Relaxed surfaces of TaBi2Ti5 (P4/mmm)

Miller indices refer to the conventional cell with roughly a = 4.9 Å, c = 6.4 Å. A slab's termination, or an adsorbate's site, needn't be the most stable one. Unless it was free, the lattice is the bulk crystal's, which may come from another functional.

A (001) slab (8 Bi, 4 Ta and 20 Ti atoms, net moment 1.4 μB), relaxed in r2SCAN with the first 12 atoms held:
32
Lattice="7.0458 0 0 0 7.0458 0 0 0 27.0495" pbc="T T F"
Ti 1.761 1.761 11.931
Ti 5.284 1.761 11.931
Ti 1.761 5.284 11.931
Ti 5.284 5.284 11.931
Bi 0 0 13.525
Bi 3.523 0 13.525
Bi 0 3.523 13.525
Bi 3.523 3.523 13.525
Ti 1.761 1.761 15.118
Ti 5.284 1.761 15.118
Ti 1.761 5.284 15.118
Ti 5.284 5.284 15.118
Bi 3.523 0 7.547
Bi 0 3.523 7.532
Ti 1.759 1.763 9.013
Ti 5.286 1.763 9.013
Ti 1.759 5.282 9.013
Ti 5.286 5.282 9.013
Ta 0 0 10.495
Ti 3.523 0 10.543
Ti 0 3.523 10.526
Ta 3.523 3.523 10.495
Ta 0 0 16.518
Ti 3.523 0 16.51
Ta 3.523 3.523 16.518
Ti 0 3.523 16.603
Ti 1.828 1.695 18.08
Ti 5.218 1.695 18.08
Ti 1.828 5.351 18.08
Ti 5.218 5.351 18.08
Bi 0 0 19.576
Bi 3.523 3.523 19.576

A (112) slab (20 Bi, 10 Ta and 50 Ti atoms), relaxed in r2SCAN:
80
Lattice="7.0458 0 0 0 18.606 0 0 0 24.2152" pbc="T T F"
Bi 0 1.981 7.243
Bi 3.523 2.01 7.247
Bi 0 11.284 7.243
Bi 3.523 11.313 7.247
Ti 1.75 4.354 7.629
Ti 5.296 4.354 7.629
Ti 1.825 8.821 7.564
Ti 5.22 8.821 7.564
Ti 1.75 13.657 7.629
Ti 5.296 13.657 7.629
Ti 1.825 18.124 7.564
Ti 5.22 18.124 7.564
Ti 0 6.481 7.667
Ta 3.523 6.524 7.735
Ti 0 15.784 7.667
Ta 3.523 15.827 7.735
Ti 1.765 1.679 9.743
Ti 5.281 1.679 9.743
Ti 1.765 10.982 9.743
Ti 5.281 10.982 9.743
Ta 0 3.926 9.774
Ti 3.523 3.959 9.771
Ti 1.762 6.254 9.781
Ti 5.283 6.254 9.781
Bi 0 8.644 9.812
Ta 0 13.229 9.774
Ti 3.523 13.262 9.771
Ti 1.762 15.557 9.781
Ti 5.283 15.557 9.781
Bi 0 17.947 9.812
Bi 3.523 8.66 9.855
Bi 3.523 17.963 9.855
Ti 1.757 3.538 11.997
Ti 5.288 3.538 11.997
Ti 1.757 12.841 11.997
Ti 5.288 12.841 11.997
Ti 0 1.299 12.108
Ta 3.523 1.299 12.108
Bi 0 5.95 12.108
Bi 3.523 5.95 12.108
Ti 0 10.602 12.108
Ta 3.523 10.602 12.108
Bi 0 15.253 12.108
Bi 3.523 15.253 12.108
Ti 1.757 8.362 12.219
Ti 5.288 8.362 12.219
Ti 1.757 17.665 12.219
Ti 5.288 17.665 12.219
Bi 3.523 3.24 14.36
Bi 0 3.256 14.403
Ti 1.762 5.646 14.434
Ti 5.283 5.646 14.434
Ti 3.523 7.941 14.444
Ta 0 7.974 14.441
Bi 3.523 12.543 14.36
Bi 0 12.559 14.403
Ti 1.762 14.949 14.434
Ti 5.283 14.949 14.434
Ti 3.523 17.245 14.444
Ta 0 17.277 14.441
Ti 1.765 0.918 14.472
Ti 5.281 0.918 14.472
Ti 1.765 10.221 14.472
Ti 5.281 10.221 14.472
Ti 0 5.419 16.548
Ta 3.523 5.376 16.48
Ti 0 14.722 16.548
Ta 3.523 14.679 16.48
Ti 1.75 7.546 16.586
Ti 5.296 7.546 16.586
Ti 1.75 16.849 16.586
Ti 5.296 16.849 16.586
Ti 1.825 3.079 16.651
Ti 5.22 3.079 16.651
Ti 1.825 12.382 16.651
Ti 5.22 12.382 16.651
Bi 0 0.616 16.972
Bi 3.523 0.587 16.968
Bi 0 9.919 16.972
Bi 3.523 9.89 16.968

A (001) slab (8 Bi, 4 Ta and 20 Ti atoms, net moment 1.6 μB), relaxed in r2SCAN:
32
Lattice="7.0458 0 0 0 7.0458 0 0 0 27.0495" pbc="T T F"
Bi 3.523 0 7.479
Bi 3.523 3.523 7.464
Ti 1.643 1.753 9.002
Ti 5.402 1.753 9.002
Ti 1.643 5.293 9.002
Ti 5.402 5.293 9.002
Ta 0 0 10.467
Ti 3.523 0 10.475
Ti 0 3.523 10.518
Ta 3.523 3.523 10.487
Ti 1.765 1.765 11.888
Ti 5.281 1.765 11.888
Ti 1.765 5.28 11.888
Ti 5.281 5.28 11.888
Bi 0 0 13.533
Bi 3.523 0 13.507
Bi 0 3.523 13.543
Bi 3.523 3.523 13.516
Ti 1.758 1.757 15.161
Ti 5.288 1.757 15.161
Ti 1.758 5.288 15.161
Ti 5.288 5.288 15.161
Ti 3.523 0 16.531
Ta 0 0 16.562
Ti 0 3.523 16.575
Ta 3.523 3.523 16.583
Ti 1.879 1.77 18.048
Ti 5.166 1.77 18.048
Ti 1.879 5.276 18.048
Ti 5.166 5.276 18.048
Bi 0 0 19.585
Bi 0 3.523 19.57

A (113) slab (12 Bi, 6 Ta and 30 Ti atoms, net moment 0.5 μB), relaxed in r2SCAN with the first 18 atoms held:
48
Lattice="7.0458 0 0 -3.5229 12.1902 0 0 0 25.4334" pbc="T T F"
Bi 0 4.541 10.961
Bi 3.523 4.541 10.961
Ti -1.761 6.862 11.465
Ti 1.761 6.862 11.465
Ti 0 9.109 11.839
Ta 3.523 9.109 11.839
Ti -1.761 11.355 12.213
Ti 1.761 11.355 12.213
Bi 0 1.486 12.717
Bi 3.523 1.486 12.717
Ti 1.761 3.808 13.221
Ti 5.284 3.808 13.221
Ta 0 6.054 13.595
Ti 3.523 6.054 13.595
Ti -1.761 8.301 13.968
Ti 1.761 8.301 13.968
Bi 0 10.622 14.472
Bi 3.523 10.622 14.472
Bi 3.523 10.832 7.41
Ti 1.877 0.681 8.108
Ti 5.168 0.681 8.108
Ta 0 2.817 8.503
Ti 3.523 2.837 8.457
Ti 1.703 5.14 8.785
Ti 5.343 5.14 8.785
Bi 0 7.625 9.04
Bi 3.523 7.598 9.081
Ti -1.704 9.952 9.614
Ti 1.704 9.952 9.614
Ta 0 12.112 10.126
Ti 3.523 12.151 10.141
Ti 1.757 2.213 10.484
Ti 5.289 2.213 10.484
Ti 1.765 0.767 14.944
Ti 5.281 0.767 14.944
Ti 0 3.014 15.271
Ta 3.523 3.055 15.307
Ti 1.715 5.211 15.831
Ti 5.331 5.211 15.831
Bi 3.523 7.554 16.338
Bi 0 7.546 16.407
Ti -1.805 10.03 16.654
Ti 1.805 10.03 16.654
Ta 0 0.14 16.907
Ti 3.523 0.223 16.998
Ti 1.683 2.338 17.335
Ti 5.362 2.338 17.335
Bi 3.523 4.372 18.09

A (113) slab (12 Bi, 6 Ta and 30 Ti atoms, net moment 0.5 μB), relaxed in r2SCAN with the first 20 atoms held:
48
Lattice="7.0458 0 0 -3.5229 12.1902 0 0 0 24.9295" pbc="T T F"
Bi 0 7.595 10.457
Bi 3.523 7.595 10.457
Ti -1.761 9.916 10.961
Ti 1.761 9.916 10.961
Ta 0 12.163 11.335
Ti 3.523 12.163 11.335
Ti 1.761 2.219 11.709
Ti 5.284 2.219 11.709
Bi 0 4.541 12.213
Bi 3.523 4.541 12.213
Ti -1.761 6.862 12.717
Ti 1.761 6.862 12.717
Ti 0 9.109 13.091
Ta 3.523 9.109 13.091
Ti -1.761 11.355 13.464
Ti 1.761 11.355 13.464
Bi 0 1.486 13.968
Bi 3.523 1.486 13.968
Ti 1.761 3.808 14.472
Ti 5.284 3.808 14.472
Ti 1.745 3.642 7.655
Ti 5.3 3.641 7.657
Ti 0 5.775 7.952
Ta 3.523 5.806 8.019
Ti -1.813 8.183 8.281
Ti 1.813 8.183 8.282
Bi 0 10.692 8.529
Bi 3.523 10.704 8.546
Ti 1.765 0.84 9.156
Ti 5.283 0.84 9.156
Ta 0 2.962 9.623
Ti 3.523 3.019 9.634
Ti 1.759 5.25 9.987
Ti 5.287 5.25 9.987
Ta 0 6.087 14.841
Ti 3.523 6.059 14.849
Ti -1.759 8.294 15.336
Ti 1.758 8.294 15.336
Bi 0 10.624 15.812
Bi 3.523 10.636 15.831
Ti 1.807 0.847 16.137
Ti 5.238 0.847 16.137
Ta 3.523 3.103 16.432
Ti 0 3.138 16.466
Ti 1.745 5.181 16.923
Ti 5.301 5.181 16.923
Bi 0 7.401 17.62
Bi 3.523 7.386 17.602

A (102) slab (16 Bi, 8 Ta and 40 Ti atoms, net moment 5.3 μB), relaxed in r2SCAN with the first 32 atoms held:
64
Lattice="9.9643 0 0 4.9822 11.67 0 0 0 26.5063" pbc="T T F"
Ti 7.473 11.33 11.212
Ti 12.455 11.33 11.212
Bi 2.491 2.616 11.276
Bi 7.473 2.616 11.276
Ti 2.491 5.573 11.34
Ti 7.473 5.573 11.34
Ti 7.473 8.451 11.276
Ti 12.455 8.451 11.276
Ti 4.982 9.203 12.509
Ti 9.964 9.203 12.509
Bi 4.982 0.489 12.573
Bi 9.964 0.489 12.573
Ti 4.982 3.446 12.637
Ti 9.964 3.446 12.637
Ta 4.982 6.324 12.573
Ta 9.964 6.324 12.573
Ti 7.473 7.076 13.805
Ti 12.455 7.076 13.805
Ti 2.491 1.319 13.934
Ti 7.473 1.319 13.934
Ti 2.491 4.197 13.87
Ti 7.473 4.197 13.87
Bi 7.473 10.032 13.87
Bi 12.455 10.032 13.87
Ti 4.982 4.949 15.102
Ti 9.964 4.949 15.102
Ta 4.982 2.07 15.166
Ta 9.964 2.07 15.166
Bi 4.982 7.905 15.166
Bi 9.964 7.905 15.166
Ti 4.982 10.862 15.23
Ti 9.964 10.862 15.23
Ti 10.114 11.337 7.643
Ti 14.797 11.337 7.643
Bi 12.455 6.883 8.691
Ti 2.491 0.613 8.818
Ti 7.473 9.668 8.84
Ti 12.455 9.691 8.816
Ti 7.473 0.663 8.881
Bi 5.064 4.766 9.838
Bi 9.882 4.766 9.838
Ti 4.936 1.674 9.907
Ti 10.011 1.674 9.907
Ti 5.066 7.686 10.004
Ti 9.881 7.686 10.004
Ta 5 10.483 10.031
Ta 9.946 10.483 10.031
Ti 2.491 2.884 16.443
Ti 12.455 11.579 16.438
Ti 7.473 2.72 16.497
Bi 2.491 5.783 16.519
Ti 12.455 8.766 16.54
Ti 7.473 11.621 16.462
Bi 7.473 5.728 16.583
Ti 7.473 8.77 16.569
Ta 4.957 9.886 17.604
Ta 9.989 9.886 17.604
Ti 5.033 0.784 17.719
Ti 9.914 0.784 17.719
Bi 5.041 3.657 17.824
Bi 9.905 3.657 17.824
Ti 7.473 10.376 18.834
Ti 12.455 10.856 18.828
Bi 2.491 1.514 19.077
